Relaxed structures: Fm-3m Cu(111) on P-6m2 InSe(0001)

7 cells of Cu(111) on 3 of InSe(0001), with [2-31] along [1-100]; the film is strained by +4.4% and +4.4% in the plane and −2.9% along its normal. The learned potential PET-MAD placed the film on the substrate, for up to three pairs of terminations. DFT then relaxed up to 6 Å on each side of the interface, with the rest of the substrate held and the rest of the film rigid, and the same atoms of each slab alone.

The interface (Cu42In24Se24), relaxed in r2SCAN+rVV10:
90
Lattice="0 6.9732 0 -6.039 -3.4866 0 0 0 56" pbc="T T F"
Se -6.034 -3.48 6.553
Se -4.021 0.007 6.553
Se -2.008 3.493 6.553
In -6.034 -1.156 7.825
In -2.008 -1.156 7.825
In -4.021 2.331 7.825
In -2.013 -1.162 10.614
In -4.026 2.324 10.614
In 0 2.324 10.614
Se -4.026 0 11.882
Se 0 0 11.882
Se -2.013 3.487 11.882
Se -4.026 -2.324 15.004
Se -2.013 1.162 15.004
Se 0 4.649 15.004
In -4.026 0 16.272
In 0 0 16.272
In -2.013 3.487 16.272
In -4.026 0 19.06
In 0 0 19.06
In -2.013 3.487 19.06
Se -4.026 -2.324 20.328
Se -2.013 1.162 20.328
Se 0 4.649 20.328
Se -4.026 0 23.449
Se 0 0 23.449
Se -2.013 3.487 23.449
In -2.013 -1.162 24.717
In -4.026 2.324 24.717
In 0 2.324 24.717
In -2.013 -1.162 27.505
In -4.026 2.324 27.505
In 0 2.324 27.505
Se -4.026 0 28.773
Se 0 0 28.773
Se -2.013 3.487 28.773
Se -4.026 -2.324 31.894
Se -2.013 1.162 31.894
Se 0 4.649 31.894
In -4.031 -0.002 33.149
In -6.034 3.483 33.15
In -2.012 3.492 33.15
In -4.053 -0.055 35.955
In -5.918 3.415 35.953
In -1.959 3.552 35.957
Se -1.963 1.142 37.138
Se -3.979 4.631 37.437
Se -5.99 1.14 37.465
Cu -5.432 -1.876 39.62
Cu -2.847 -1.36 39.621
Cu -4.566 0.634 39.63
Cu -1.978 1.123 39.556
Cu -3.695 3.116 39.623
Cu -1.105 3.605 39.633
Cu -0.262 6.096 39.63
Cu -4.287 -0.865 41.587
Cu -1.697 -0.367 41.563
Cu -6.002 1.12 41.616
Cu -3.404 1.62 41.564
Cu -0.829 2.102 41.565
Cu -5.141 3.598 41.586
Cu -2.539 4.117 41.587
Cu -5.716 -0.384 43.572
Cu -3.119 0.128 43.565
Cu -0.537 0.62 43.566
Cu -4.835 2.111 43.573
Cu -2.256 2.609 43.565
Cu -3.984 4.605 43.559
Cu -1.4 5.114 43.574
Cu -5.422 -1.863 45.558
Cu -2.834 -1.365 45.558
Cu -4.56 0.627 45.558
Cu -1.971 1.125 45.558
Cu -3.697 3.118 45.558
Cu -1.109 3.616 45.558
Cu -0.246 6.106 45.558
Cu -4.267 -0.867 47.538
Cu -1.679 -0.369 47.538
Cu -5.993 1.126 47.538
Cu -3.405 1.624 47.538
Cu -0.817 2.122 47.538
Cu -5.13 3.616 47.538
Cu -2.542 4.114 47.538
Cu -5.706 -0.368 49.498
Cu -3.118 0.13 49.498
Cu -0.53 0.628 49.498
Cu -4.843 2.122 49.498
Cu -2.255 2.62 49.498
Cu -3.981 4.612 49.498
Cu -1.393 5.111 49.498

The strained slab of Fm-3m Cu(111) alone (Cu42), relaxed in r2SCAN+rVV10:
42
Lattice="0 6.9732 0 -6.039 -3.4866 0 0 0 23.04" pbc="T T F"
Cu -5.423 -1.873 6.592
Cu -2.835 -1.374 6.592
Cu -4.56 0.618 6.592
Cu -1.972 1.116 6.592
Cu -3.698 3.108 6.592
Cu -1.11 3.606 6.592
Cu -0.247 6.097 6.592
Cu -4.273 -0.875 8.552
Cu -1.685 -0.377 8.552
Cu -5.999 1.117 8.552
Cu -3.411 1.615 8.552
Cu -0.823 2.113 8.552
Cu -5.136 3.607 8.552
Cu -2.548 4.105 8.552
Cu -5.712 -0.376 10.529
Cu -3.123 0.122 10.529
Cu -0.535 0.62 10.529
Cu -4.849 2.114 10.529
Cu -2.261 2.612 10.529
Cu -3.986 4.605 10.529
Cu -1.398 5.103 10.529
Cu -5.426 -1.871 12.507
Cu -2.838 -1.373 12.507
Cu -4.563 0.62 12.507
Cu -1.975 1.118 12.507
Cu -3.7 3.11 12.507
Cu -1.112 3.608 12.507
Cu -0.249 6.099 12.507
Cu -4.271 -0.874 14.487
Cu -1.683 -0.376 14.487
Cu -5.996 1.118 14.487
Cu -3.408 1.616 14.487
Cu -0.82 2.114 14.487
Cu -5.133 3.609 14.487
Cu -2.545 4.107 14.487
Cu -5.709 -0.376 16.448
Cu -3.121 0.122 16.448
Cu -0.533 0.62 16.448
Cu -4.847 2.115 16.448
Cu -2.259 2.613 16.448
Cu -3.984 4.605 16.448
Cu -1.396 5.103 16.448
